Relaxed structures from a DFT study of the etch step (*O)2GeF2 + H2O(g) → (*O)GeF2(OH) + *OH (H2O breaking the Ge-O back bond; once the site has reacted with 1 HF; Ge in place of the reacting Si atom) on α-cristobalite SiO2(101) with 4.9 single silanols per nm²

They can include metastable forms, forms that only their symmetry keeps from distorting, and reference structures, such as a clean host or a free molecule. Many lattices were held, and may come from another functional. Learned potentials proposed many of the starting structures, and made any amorphous part.

A slab (2 F, 1 Ge, 16 H, 63 O and 31 Si atoms), relaxed in r2SCAN+rVV10 with the first 40 atoms held:
113
Lattice="12.8567 0 0 -2.0524 12.6918 0 0 0 22.5" pbc="T T F"
H 7.08 2.814 6
H 3.353 5.987 6
H -0.375 9.16 6
H 8.755 12.333 6
H 1.73 0.184 6.474
H 10.859 3.357 6.474
H 7.132 6.53 6.474
H 3.405 9.703 6.474
O 5.86 1.102 7.332
O 2.133 4.275 7.332
O 11.262 7.448 7.332
O 7.535 10.621 7.332
Si 6.589 2.542 7.355
Si 2.862 5.715 7.355
Si -0.866 8.888 7.355
Si 8.264 12.061 7.355
Si 2.254 0.295 7.843
O 9.267 0.518 7.774
Si 11.383 3.467 7.843
O 5.539 3.691 7.774
Si 7.656 6.64 7.843
O 1.812 6.864 7.774
Si 3.929 9.813 7.843
O 10.941 10.037 7.774
O 0 2.816 7.898
O 9.129 5.989 7.898
O 5.402 9.162 7.898
O 1.675 12.335 7.898
Si 5.232 0.017 8.345
O 2.383 1.84 8.29
Si 1.505 3.19 8.345
O 11.512 5.013 8.29
Si 10.634 6.363 8.345
O 7.785 8.186 8.29
Si 6.907 9.536 8.345
O 4.058 11.358 8.29
O 7.806 2.577 8.414
O 4.078 5.75 8.414
O 0.351 8.923 8.414
O 9.481 12.096 8.414
Si 10.78 11.239 8.85
Si 9.105 1.719 8.853
O 10.408 2.674 8.865
Si 5.379 4.891 8.854
O 6.68 5.848 8.865
Si 1.649 8.064 8.852
O 2.953 9.026 8.874
O -0.77 12.191 8.866
O 5.248 0.635 9.84
O 1.542 3.865 9.807
O 10.646 7.008 9.824
O 6.906 10.156 9.833
O 5.198 4.292 10.343
O 1.445 7.486 10.346
O 10.585 10.66 10.343
O 8.916 1.139 10.35
O 0.138 2.169 11.2
Si 0.871 3.611 11.246
O 9.16 5.38 11.246
Si 4.549 0.451 11.277
Si 9.971 6.785 11.27
O 5.562 8.393 11.276
Si 6.237 9.87 11.276
O 1.846 11.659 11.337
O 3.435 1.603 11.517
H 4.179 10.62 11.507
O -0.174 4.796 11.576
O 8.979 8.012 11.606
O 5.073 10.976 11.59
Si 9.474 1.369 11.852
Si 5.683 4.446 11.883
Si 1.95 7.655 11.875
Si 11.09 10.87 11.867
O 10.946 0.75 12.045
O 7.164 3.835 12.104
O 3.416 7.018 12.063
O -0.295 10.228 12.065
O 9.585 2.945 12.195
O -1.593 12.435 12.231
Si 12.483 1.124 12.334
O 5.785 5.994 12.314
O 2.099 9.226 12.264
O 2.025 3.655 12.38
Si 8.696 4.286 12.357
O 11.141 6.783 12.391
Si 4.958 7.376 12.398
O 7.414 10.011 12.371
Si 1.237 10.589 12.405
O 5.617 0.688 12.461
Si 3.303 2.717 12.702
Si -0.398 5.91 12.736
Si 8.735 9.148 12.744
O 4.634 3.623 12.799
O 0.885 6.896 12.827
O 10.025 10.127 12.83
O 8.533 0.552 12.884
Ge 6.947 0.347 13.489
O -0.169 1.808 13.798
O 8.895 4.931 13.836
O 5.04 8.041 13.868
O 1.388 11.213 13.9
O 2.91 2.003 14.113
O -0.743 5.18 14.149
H 0.733 1.755 14.152
H 9.792 4.885 14.196
H 5.909 8.264 14.223
O 8.383 8.452 14.17
H -0.342 4.319 14.317
F 4.652 11.546 14.291
H 3.433 1.252 14.413
H 8.783 7.599 14.372
H 2.133 10.901 14.424
F 6.757 1.48 14.759

A slab (2 F, 1 Ge, 16 H, 63 O and 31 Si atoms), relaxed in r2SCAN+rVV10 with the first 40 atoms held:
113
Lattice="12.8567 0 0 -2.0524 12.6918 0 0 0 22.5" pbc="T T F"
H 7.08 2.814 6
H 3.353 5.987 6
H -0.375 9.16 6
H 8.755 12.333 6
H 1.73 0.184 6.474
H 10.859 3.357 6.474
H 7.132 6.53 6.474
H 3.405 9.703 6.474
O 5.86 1.102 7.332
O 2.133 4.275 7.332
O 11.262 7.448 7.332
O 7.535 10.621 7.332
Si 6.589 2.542 7.355
Si 2.862 5.715 7.355
Si -0.866 8.888 7.355
Si 8.264 12.061 7.355
Si 2.254 0.295 7.843
O 9.267 0.518 7.774
Si 11.383 3.467 7.843
O 5.539 3.691 7.774
Si 7.656 6.64 7.843
O 1.812 6.864 7.774
Si 3.929 9.813 7.843
O 10.941 10.037 7.774
O 0 2.816 7.898
O 9.129 5.989 7.898
O 5.402 9.162 7.898
O 1.675 12.335 7.898
Si 5.232 0.017 8.345
O 2.383 1.84 8.29
Si 1.505 3.19 8.345
O 11.512 5.013 8.29
Si 10.634 6.363 8.345
O 7.785 8.186 8.29
Si 6.907 9.536 8.345
O 4.058 11.358 8.29
O 7.806 2.577 8.414
O 4.078 5.75 8.414
O 0.351 8.923 8.414
O 9.481 12.096 8.414
Si 10.778 11.238 8.848
Si 9.106 1.719 8.852
O 10.408 2.675 8.865
Si 5.379 4.891 8.854
O 6.68 5.848 8.865
Si 1.649 8.065 8.852
O 2.953 9.024 8.873
O -0.771 12.189 8.867
O 5.25 0.628 9.842
O 1.547 3.864 9.808
O 10.654 7.011 9.822
O 6.907 10.159 9.833
O 8.924 1.14 10.349
O 5.2 4.295 10.345
O 1.446 7.494 10.349
O 10.565 10.656 10.337
O 0.167 2.153 11.203
O 9.172 5.372 11.23
Si 4.558 0.44 11.282
Si 0.887 3.601 11.25
Si 9.979 6.777 11.265
O 5.568 8.386 11.277
Si 6.241 9.864 11.274
O 1.812 11.667 11.337
O 3.46 1.606 11.525
O -0.166 4.779 11.586
O 8.98 7.998 11.606
O 5.069 10.965 11.578
H 4.201 10.559 11.698
Si 9.491 1.37 11.848
Si 5.694 4.446 11.883
Si 1.95 7.657 11.879
Si 11.084 10.849 11.857
O 10.964 0.749 12.037
O -0.307 10.182 12.024
O 7.176 3.836 12.095
O 3.418 7.023 12.064
O 9.602 2.946 12.192
O -1.583 12.411 12.229
Si 12.503 1.106 12.333
Si 8.708 4.284 12.347
O 5.789 5.992 12.32
O 2.087 9.226 12.288
O 2.042 3.652 12.384
O 11.147 6.771 12.388
Si 4.961 7.373 12.4
O 7.419 9.999 12.37
Si 1.211 10.586 12.388
O 5.632 0.643 12.467
Si 3.321 2.717 12.709
Si -0.393 5.899 12.738
Si 8.735 9.131 12.745
O 4.652 3.624 12.807
O 0.889 6.888 12.829
O 10.025 10.111 12.831
O 8.553 0.56 12.882
Ge 6.973 0.309 13.485
O -0.147 1.783 13.8
O 8.907 4.941 13.823
O 5.037 8.043 13.868
O 1.364 11.267 13.859
H 0.756 1.735 14.149
O 2.933 2.002 14.121
H 9.803 4.893 14.184
O -0.74 5.178 14.155
H 5.902 8.285 14.221
O 8.389 8.429 14.169
H -0.338 4.319 14.329
H 8.743 7.549 14.338
F 4.762 11.496 14.275
H 3.478 1.269 14.426
H 1.606 10.7 14.596
F 6.755 1.429 14.764

A slab (2 F, 1 Ge, 16 H, 63 O and 31 Si atoms), relaxed in r2SCAN+rVV10 with the first 40 atoms held:
113
Lattice="12.8567 0 0 -2.0524 12.6918 0 0 0 22.5" pbc="T T F"
H 7.08 2.814 6
H 3.353 5.987 6
H -0.375 9.16 6
H 8.755 12.333 6
H 1.73 0.184 6.474
H 10.859 3.357 6.474
H 7.132 6.53 6.474
H 3.405 9.703 6.474
O 5.86 1.102 7.332
O 2.133 4.275 7.332
O 11.262 7.448 7.332
O 7.535 10.621 7.332
Si 6.589 2.542 7.355
Si 2.862 5.715 7.355
Si -0.866 8.888 7.355
Si 8.264 12.061 7.355
Si 2.254 0.295 7.843
O 9.267 0.518 7.774
Si 11.383 3.467 7.843
O 5.539 3.691 7.774
Si 7.656 6.64 7.843
O 1.812 6.864 7.774
Si 3.929 9.813 7.843
O 10.941 10.037 7.774
O 0 2.816 7.898
O 9.129 5.989 7.898
O 5.402 9.162 7.898
O 1.675 12.335 7.898
Si 5.232 0.017 8.345
O 2.383 1.84 8.29
Si 1.505 3.19 8.345
O 11.512 5.013 8.29
Si 10.634 6.363 8.345
O 7.785 8.186 8.29
Si 6.907 9.536 8.345
O 4.058 11.358 8.29
O 7.806 2.577 8.414
O 4.078 5.75 8.414
O 0.351 8.923 8.414
O 9.481 12.096 8.414
Si 5.38 4.894 8.85
Si 9.104 1.718 8.855
O 10.408 2.669 8.87
O 6.678 5.854 8.861
Si 1.649 8.064 8.853
O 2.953 9.023 8.865
Si 10.779 11.237 8.851
O -0.772 12.19 8.864
O 1.542 3.871 9.805
O 10.654 7.041 9.808
O 6.933 10.155 9.829
O 5.281 0.611 9.851
O 5.215 4.297 10.337
O 1.445 7.491 10.347
O 10.561 10.668 10.344
O 8.89 1.114 10.355
H 5.478 12.019 10.693
O 0.118 2.209 11.208
Si 0.868 3.642 11.248
O 9.128 5.463 11.218
Si 9.961 6.849 11.249
Si 4.554 0.484 11.292
Si 6.255 10.04 11.291
O 1.704 11.769 11.333
O 5.378 8.697 11.425
O 5.31 11.388 11.41
O 3.553 1.74 11.508
O -0.171 4.839 11.564
O 8.981 8.089 11.576
Si 9.446 1.434 11.863
Si 5.685 4.589 11.863
Si 1.921 7.707 11.882
Si 11.069 10.895 11.867
O 10.916 0.81 12.062
O 9.568 3.026 12.088
O 5.796 6.177 12.13
O 3.384 7.079 12.112
O -0.331 10.235 12.065
O 7.148 3.971 12.159
O 2.042 9.277 12.249
O -1.624 12.466 12.206
Si 12.464 1.158 12.336
Si 8.7 4.367 12.339
O 2.014 3.684 12.388
O 11.124 6.825 12.375
Si 4.91 7.5 12.432
O 7.425 10.08 12.396
Si 1.199 10.646 12.386
O 5.635 0.624 12.479
Si 3.353 2.83 12.705
Si -0.417 5.95 12.721
Si 8.731 9.187 12.75
O 4.617 3.833 12.815
O 0.856 6.942 12.834
O 10.013 10.171 12.854
O 8.49 0.742 12.955
Ge 6.975 0.051 13.402
O -0.171 1.823 13.806
O 8.98 4.982 13.817
F 4.938 11.111 13.927
O 1.408 11.305 13.858
O 5.032 7.958 13.972
O 3.022 2.096 14.118
H 9.899 4.958 14.124
O -0.789 5.213 14.126
H 0.726 1.753 14.164
O 8.377 8.452 14.153
H -0.357 4.373 14.324
H 8.746 7.579 14.323
H 5.878 8.294 14.291
H 3.67 1.479 14.475
H 1.594 10.716 14.593
F 6.636 0.81 14.908

A slab (2 F, 1 Ge, 18 H, 64 O and 31 Si atoms), relaxed in r2SCAN+rVV10 with the first 40 atoms held:
116
Lattice="12.8567 0 0 -2.0524 12.6918 0 0 0 22.5" pbc="T T F"
H 7.08 2.814 6
H 3.353 5.987 6
H -0.375 9.16 6
H 8.755 12.333 6
H 1.73 0.184 6.474
H 10.859 3.357 6.474
H 7.132 6.53 6.474
H 3.405 9.703 6.474
O 5.86 1.102 7.332
O 2.133 4.275 7.332
O 11.262 7.448 7.332
O 7.535 10.621 7.332
Si 6.589 2.542 7.355
Si 2.862 5.715 7.355
Si -0.866 8.888 7.355
Si 8.264 12.061 7.355
Si 2.254 0.295 7.843
O 9.267 0.518 7.774
Si 11.383 3.467 7.843
O 5.539 3.691 7.774
Si 7.656 6.64 7.843
O 1.812 6.864 7.774
Si 3.929 9.813 7.843
O 10.941 10.037 7.774
O 0 2.816 7.898
O 9.129 5.989 7.898
O 5.402 9.162 7.898
O 1.675 12.335 7.898
Si 5.232 0.017 8.345
O 2.383 1.84 8.29
Si 1.505 3.19 8.345
O 11.512 5.013 8.29
Si 10.634 6.363 8.345
O 7.785 8.186 8.29
Si 6.907 9.536 8.345
O 4.058 11.358 8.29
O 7.806 2.577 8.414
O 4.078 5.75 8.414
O 0.351 8.923 8.414
O 9.481 12.096 8.414
Si 10.781 11.239 8.848
Si 9.103 1.717 8.856
O 10.406 2.669 8.868
Si 5.378 4.896 8.852
O 6.678 5.856 8.861
Si 1.644 8.063 8.851
O 2.955 9.014 8.865
O -0.773 12.192 8.864
O 5.289 0.613 9.846
O 1.532 3.845 9.816
O 10.66 7.045 9.805
O 6.969 10.148 9.843
O 1.398 7.481 10.333
O 10.563 10.669 10.341
O 8.898 1.096 10.352
O 5.199 4.345 10.355
H 5.703 12.085 10.891
O 0.019 2.227 11.215
O 9.116 5.48 11.21
Si 9.982 6.838 11.248
Si 4.608 0.454 11.314
Si 0.846 3.62 11.254
Si 6.305 9.97 11.292
O 1.76 11.731 11.32
O 5.349 8.686 11.353
O 3.586 1.7 11.54
O 5.494 11.396 11.55
O -0.159 4.843 11.569
O 9.002 8.083 11.582
Si 9.384 1.474 11.88
Si 5.663 4.602 11.888
Si 1.895 7.698 11.859
Si 11.078 10.931 11.856
O 9.576 3.066 12.034
O 3.366 7.057 12.021
O 7.133 3.991 12.144
O -0.328 10.282 12.07
O 10.836 0.805 12.158
O 5.774 6.188 12.229
O 2.039 9.26 12.222
O -1.665 12.504 12.183
Si 8.683 4.382 12.328
Si 12.398 1.174 12.354
O 1.991 3.609 12.393
O 11.139 6.817 12.371
Si 4.866 7.512 12.396
Si 1.214 10.643 12.396
O 5.704 0.566 12.472
O 7.421 9.926 12.474
Si 3.356 2.795 12.72
Si -0.408 5.942 12.735
O 4.593 3.836 12.822
O 0.866 6.931 12.844
Si 8.831 9.131 12.797
O 10.007 10.227 12.845
O 8.325 0.916 12.933
Ge 4.95 12.51 13.413
F 4.154 10.923 13.667
O -0.209 1.822 13.828
O 8.933 4.975 13.815
H 6.902 10.863 13.808
O 5.058 8.066 13.904
O 1.324 11.21 13.909
O 3.037 2.088 14.148
H 9.849 5.051 14.121
O -0.788 5.206 14.135
H 4.691 8.938 14.1
H 0.694 1.749 14.172
H -0.382 4.353 14.327
O 8.744 8.473 14.26
H 2.218 11.183 14.274
H 8.212 7.683 14.401
O 6.463 11.513 14.408
H 3.705 1.513 14.536
H 7.127 12.191 14.601
F 6.585 0.502 14.949

A slab (2 F, 1 Ge, 18 H, 64 O and 31 Si atoms), relaxed in r2SCAN+rVV10 with the first 40 atoms held:
116
Lattice="12.8567 0 0 -2.0524 12.6918 0 0 0 22.5" pbc="T T F"
H 7.08 2.814 6
H 3.353 5.987 6
H -0.375 9.16 6
H 8.755 12.333 6
H 1.73 0.184 6.474
H 10.859 3.357 6.474
H 7.132 6.53 6.474
H 3.405 9.703 6.474
O 5.86 1.102 7.332
O 2.133 4.275 7.332
O 11.262 7.448 7.332
O 7.535 10.621 7.332
Si 6.589 2.542 7.355
Si 2.862 5.715 7.355
Si -0.866 8.888 7.355
Si 8.264 12.061 7.355
Si 2.254 0.295 7.843
O 9.267 0.518 7.774
Si 11.383 3.467 7.843
O 5.539 3.691 7.774
Si 7.656 6.64 7.843
O 1.812 6.864 7.774
Si 3.929 9.813 7.843
O 10.941 10.037 7.774
O 0 2.816 7.898
O 9.129 5.989 7.898
O 5.402 9.162 7.898
O 1.675 12.335 7.898
Si 5.232 0.017 8.345
O 2.383 1.84 8.29
Si 1.505 3.19 8.345
O 11.512 5.013 8.29
Si 10.634 6.363 8.345
O 7.785 8.186 8.29
Si 6.907 9.536 8.345
O 4.058 11.358 8.29
O 7.806 2.577 8.414
O 4.078 5.75 8.414
O 0.351 8.923 8.414
O 9.481 12.096 8.414
Si 10.777 11.237 8.847
Si 9.103 1.718 8.852
O 10.409 2.666 8.867
Si 5.378 4.895 8.855
O 6.678 5.853 8.861
Si 1.643 8.061 8.853
O 2.953 9.016 8.866
O -0.771 12.186 8.865
O 1.573 3.856 9.81
O 10.684 7.056 9.798
O 6.957 10.158 9.84
O 5.278 0.582 9.857
O 1.402 7.469 10.334
O 10.513 10.677 10.334
O 8.906 1.126 10.363
O 5.207 4.335 10.358
H 5.399 11.917 10.996
O 0.179 2.147 11.186
O 9.136 5.499 11.186
Si 10.026 6.842 11.25
Si 0.937 3.575 11.26
O 5.469 8.549 11.317
Si 6.345 9.894 11.303
Si 4.675 0.371 11.352
O 1.852 11.644 11.409
O -0.123 4.738 11.607
O 9.061 8.081 11.613
O 3.662 1.597 11.654
O 5.405 11.207 11.655
Si 9.528 1.519 11.816
Si -1.75 10.874 11.827
Si 5.728 4.542 11.882
Si 1.929 7.627 11.857
O -0.305 10.18 11.889
O 9.7 3.107 11.965
O 3.413 7 11.959
O 10.951 0.806 12.068
O 7.209 3.927 12.067
O -1.57 12.435 12.198
Si 12.519 1.12 12.327
Si 8.742 4.376 12.285
O 5.823 6.109 12.284
O 2.041 9.173 12.289
O 5.906 0.463 12.388
O 2.096 3.573 12.385
O 11.199 6.762 12.354
Si 4.909 7.437 12.38
Si 1.186 10.543 12.404
O 7.465 9.912 12.468
Si -0.371 5.867 12.743
Si 3.435 2.749 12.777
O 4.702 3.75 12.842
O 0.93 6.82 12.84
Si 8.863 9.132 12.827
O 10.07 10.196 12.863
O 8.514 0.967 12.983
Ge 4.721 12.23 13.605
H 8.983 0.522 13.715
O -0.139 1.792 13.797
O 8.954 4.926 13.791
F 3.726 10.776 13.789
H 6.641 10.952 13.85
O 5.038 8.029 13.879
O 1.04 11.093 13.918
H 9.862 5.031 14.113
H 4.573 8.853 14.083
H 0.726 1.669 14.212
O 3.112 2.112 14.234
O -0.774 5.16 14.151
O 8.778 8.464 14.286
H -0.38 4.303 14.353
H 1.852 11.079 14.436
O 6.175 11.608 14.395
H 8.154 7.751 14.451
H 3.827 1.664 14.701
F 6.206 0.488 14.944

A slab (2 F, 1 Ge, 18 H, 64 O and 31 Si atoms), relaxed in r2SCAN+rVV10 with the first 40 atoms held:
116
Lattice="12.8567 0 0 -2.0524 12.6918 0 0 0 22.5" pbc="T T F"
H 7.08 2.814 6
H 3.353 5.987 6
H -0.375 9.16 6
H 8.755 12.333 6
H 1.73 0.184 6.474
H 10.859 3.357 6.474
H 7.132 6.53 6.474
H 3.405 9.703 6.474
O 5.86 1.102 7.332
O 2.133 4.275 7.332
O 11.262 7.448 7.332
O 7.535 10.621 7.332
Si 6.589 2.542 7.355
Si 2.862 5.715 7.355
Si -0.866 8.888 7.355
Si 8.264 12.061 7.355
Si 2.254 0.295 7.843
O 9.267 0.518 7.774
Si 11.383 3.467 7.843
O 5.539 3.691 7.774
Si 7.656 6.64 7.843
O 1.812 6.864 7.774
Si 3.929 9.813 7.843
O 10.941 10.037 7.774
O 0 2.816 7.898
O 9.129 5.989 7.898
O 5.402 9.162 7.898
O 1.675 12.335 7.898
Si 5.232 0.017 8.345
O 2.383 1.84 8.29
Si 1.505 3.19 8.345
O 11.512 5.013 8.29
Si 10.634 6.363 8.345
O 7.785 8.186 8.29
Si 6.907 9.536 8.345
O 4.058 11.358 8.29
O 7.806 2.577 8.414
O 4.078 5.75 8.414
O 0.351 8.923 8.414
O 9.481 12.096 8.414
Si 10.776 11.238 8.848
Si 9.103 1.718 8.85
O 10.409 2.665 8.865
Si 5.377 4.894 8.854
O 6.678 5.853 8.861
Si 1.645 8.061 8.854
O 2.953 9.018 8.866
O -0.771 12.186 8.866
O 1.575 3.865 9.805
O 10.671 7.054 9.802
O 6.954 10.165 9.835
O 5.282 0.584 9.859
O 1.422 7.465 10.336
O 10.507 10.686 10.337
O 8.913 1.114 10.358
O 5.203 4.328 10.353
H 5.47 11.989 11.013
O 0.172 2.17 11.183
O 9.091 5.556 11.225
Si 4.659 0.383 11.346
Si 0.932 3.596 11.254
Si 10.012 6.876 11.26
O 5.457 8.579 11.336
Si 6.325 9.928 11.293
O 1.827 11.662 11.4
O 3.657 1.621 11.634
O -0.124 4.765 11.595
O 9.073 8.138 11.614
O 5.374 11.238 11.62
Si 9.532 1.551 11.803
Si -1.76 10.897 11.831
O 9.711 3.144 11.88
Si 5.729 4.542 11.874
Si 1.93 7.641 11.865
O -0.32 10.194 11.9
O 3.416 7.027 12.009
O 10.95 0.833 12.083
O 7.206 3.92 12.062
O -1.571 12.459 12.188
Si 12.519 1.145 12.329
Si 8.737 4.381 12.281
O 5.829 6.115 12.253
O 2.026 9.192 12.277
O 5.864 0.469 12.418
O 2.092 3.596 12.379
O 11.189 6.78 12.359
Si 4.927 7.445 12.391
Si 1.173 10.559 12.401
O 7.453 9.974 12.452
Si -0.378 5.884 12.74
Si 3.428 2.765 12.766
O 4.697 3.763 12.841
O 0.922 6.84 12.843
Si 8.842 9.185 12.826
O 10.061 10.235 12.879
O 8.498 1.05 12.966
Ge 4.65 12.196 13.615
H 8.938 0.628 13.725
O -0.121 1.815 13.796
O 8.959 4.843 13.811
F 3.731 10.697 13.754
H 6.652 11.056 13.785
O 5.121 8.011 13.897
O 1.045 11.114 13.916
H 9.862 5.011 14.115
O -0.774 5.166 14.143
H 4.655 8.827 14.124
H 0.756 1.705 14.192
O 3.096 2.114 14.216
H -0.384 4.305 14.335
O 8.702 8.52 14.282
O 6.146 11.651 14.367
H 7.89 8.052 14.503
H 1.842 11.051 14.451
H 3.797 1.632 14.669
F 6.08 0.379 14.98

A slab (2 F, 1 Ge, 18 H, 64 O and 31 Si atoms), relaxed in r2SCAN+rVV10 with the first 40 atoms held:
116
Lattice="12.8567 0 0 -2.0524 12.6918 0 0 0 22.5" pbc="T T F"
H 7.08 2.814 6
H 3.353 5.987 6
H -0.375 9.16 6
H 8.755 12.333 6
H 1.73 0.184 6.474
H 10.859 3.357 6.474
H 7.132 6.53 6.474
H 3.405 9.703 6.474
O 5.86 1.102 7.332
O 2.133 4.275 7.332
O 11.262 7.448 7.332
O 7.535 10.621 7.332
Si 6.589 2.542 7.355
Si 2.862 5.715 7.355
Si -0.866 8.888 7.355
Si 8.264 12.061 7.355
Si 2.254 0.295 7.843
O 9.267 0.518 7.774
Si 11.383 3.467 7.843
O 5.539 3.691 7.774
Si 7.656 6.64 7.843
O 1.812 6.864 7.774
Si 3.929 9.813 7.843
O 10.941 10.037 7.774
O 0 2.816 7.898
O 9.129 5.989 7.898
O 5.402 9.162 7.898
O 1.675 12.335 7.898
Si 5.232 0.017 8.345
O 2.383 1.84 8.29
Si 1.505 3.19 8.345
O 11.512 5.013 8.29
Si 10.634 6.363 8.345
O 7.785 8.186 8.29
Si 6.907 9.536 8.345
O 4.058 11.358 8.29
O 7.806 2.577 8.414
O 4.078 5.75 8.414
O 0.351 8.923 8.414
O 9.481 12.096 8.414
Si 5.373 4.893 8.843
Si 9.102 1.718 8.853
O 10.408 2.667 8.871
O 6.679 5.845 8.865
Si 1.651 8.065 8.853
O 2.954 9.026 8.864
Si 10.779 11.236 8.853
O -0.772 12.19 8.863
O 5.319 0.617 9.845
O 1.532 3.868 9.81
O 10.673 7.026 9.815
O 6.942 10.163 9.829
O 8.877 1.102 10.345
O 5.136 4.295 10.32
O 10.572 10.663 10.347
O 1.474 7.497 10.351
H 5.519 11.989 10.725
Si 4.61 0.466 11.29
O 0.219 2.209 11.305
Si 0.934 3.658 11.294
O 9.224 5.432 11.281
Si 10.038 6.825 11.282
Si 6.326 10.011 11.311
O 1.753 11.757 11.301
O 5.469 8.659 11.44
O 3.617 1.718 11.531
O 5.376 11.371 11.461
O -0.104 4.844 11.646
O 9.039 8.056 11.608
Si 9.499 1.399 11.832
Si 5.721 4.539 11.807
O 10.969 0.759 11.934
O 7.181 3.867 11.923
Si 1.992 7.717 11.873
Si -1.738 10.878 11.859
O -0.276 10.21 12.016
O 9.61 2.982 12.1
O 5.861 6.117 12.124
O 3.456 7.074 12.073
O 2.123 9.29 12.235
O -1.57 12.444 12.211
Si 8.694 4.304 12.31
Si 12.486 1.12 12.35
O 2.14 3.723 12.372
O 11.205 6.82 12.396
Si 4.984 7.451 12.426
O 7.506 10.069 12.398
Si 1.244 10.637 12.355
O 5.701 0.567 12.474
Si 3.424 2.811 12.722
O 4.728 3.781 12.849
Si -0.319 5.979 12.796
Si 8.803 9.164 12.77
O 8.582 0.684 12.948
O 0.946 6.981 12.853
O 10.089 10.141 12.867
Ge 5.017 12.641 13.33
O 8.806 4.891 13.813
O 1.425 11.33 13.819
O 12.516 1.7 13.86
F 5 11.038 13.94
O 5.107 7.884 13.973
O 3.104 2.078 14.134
O 8.43 8.448 14.178
H 3.532 1.234 14.317
H 0.516 1.9 14.256
O -0.472 5.339 14.269
H 5.957 8.2 14.301
H 8.171 4.449 14.434
H 8.844 7.602 14.38
H 11.592 4.825 14.453
H 1.527 10.755 14.583
H 6.021 3.705 14.726
F 6.761 0.743 14.855
O 6.88 3.556 15.142
H 6.961 2.589 15.168

A slab (2 F, 1 Ge, 18 H, 64 O and 31 Si atoms), relaxed in r2SCAN+rVV10 with the first 40 atoms held:
116
Lattice="12.8567 0 0 -2.0524 12.6918 0 0 0 22.5" pbc="T T F"
H 7.08 2.814 6
H 3.353 5.987 6
H -0.375 9.16 6
H 8.755 12.333 6
H 1.73 0.184 6.474
H 10.859 3.357 6.474
H 7.132 6.53 6.474
H 3.405 9.703 6.474
O 5.86 1.102 7.332
O 2.133 4.275 7.332
O 11.262 7.448 7.332
O 7.535 10.621 7.332
Si 6.589 2.542 7.355
Si 2.862 5.715 7.355
Si -0.866 8.888 7.355
Si 8.264 12.061 7.355
Si 2.254 0.295 7.843
O 9.267 0.518 7.774
Si 11.383 3.467 7.843
O 5.539 3.691 7.774
Si 7.656 6.64 7.843
O 1.812 6.864 7.774
Si 3.929 9.813 7.843
O 10.941 10.037 7.774
O 0 2.816 7.898
O 9.129 5.989 7.898
O 5.402 9.162 7.898
O 1.675 12.335 7.898
Si 5.232 0.017 8.345
O 2.383 1.84 8.29
Si 1.505 3.19 8.345
O 11.512 5.013 8.29
Si 10.634 6.363 8.345
O 7.785 8.186 8.29
Si 6.907 9.536 8.345
O 4.058 11.358 8.29
O 7.806 2.577 8.414
O 4.078 5.75 8.414
O 0.351 8.923 8.414
O 9.481 12.096 8.414
Si 10.778 11.239 8.847
Si 9.101 1.715 8.865
O 10.406 2.668 8.869
Si 5.379 4.895 8.85
O 6.678 5.856 8.863
Si 1.647 8.063 8.853
O 2.956 9.016 8.865
O -0.771 12.189 8.866
O 5.277 0.626 9.837
O 1.551 3.854 9.812
O 10.674 7.037 9.807
O 6.96 10.152 9.838
O 1.434 7.482 10.343
O 10.533 10.675 10.336
O 8.884 1.117 10.368
O 5.205 4.34 10.354
H 5.571 12.03 10.91
O 0.096 2.189 11.197
O 9.173 5.412 11.195
Si 9.999 6.8 11.245
Si 4.654 0.497 11.331
Si 0.874 3.607 11.25
Si 6.335 9.982 11.305
O 5.431 8.661 11.415
O 1.865 11.752 11.429
O 3.586 1.705 11.556
O -0.157 4.81 11.568
O 8.995 8.024 11.581
O 5.408 11.324 11.559
Si -1.752 10.9 11.836
Si 9.412 1.413 11.899
Si 5.682 4.583 11.884
Si 1.917 7.698 11.875
O -0.282 10.266 11.936
O 10.893 0.786 12.071
O 9.564 3.004 12.147
O 7.152 3.978 12.141
O 3.393 7.062 12.07
O 5.792 6.161 12.248
O -1.631 12.464 12.211
Si 12.44 1.145 12.331
Si 8.704 4.354 12.339
O 2.055 9.255 12.251
O 5.828 0.744 12.395
O 2.012 3.628 12.398
O 11.154 6.795 12.374
Si 4.904 7.498 12.418
O 7.508 9.998 12.428
Si 1.219 10.634 12.413
Si 3.368 2.804 12.732
Si -0.392 5.915 12.731
O 4.614 3.835 12.834
O 0.884 6.905 12.839
Si 8.85 9.109 12.773
O 10.086 10.139 12.839
O 8.458 0.715 12.97
Ge 4.912 12.585 13.458
F 3.825 11.187 13.723
O -0.196 1.825 13.797
O 8.947 5.036 13.799
H 6.912 11.033 13.827
O 5.092 8.151 13.902
O 1.142 11.143 13.946
H 9.857 5.016 14.133
O -0.76 5.172 14.133
H 0.684 1.709 14.183
O 3.064 2.116 14.173
O 8.643 8.411 14.211
H -0.4 4.288 14.276
H 8.602 7.448 14.25
H 2.017 11.248 14.343
O 6.158 11.279 14.4
H 5.662 10.452 14.539
H 3.776 1.629 14.601
H 4.955 7.582 14.664
F 6.602 0.691 14.95
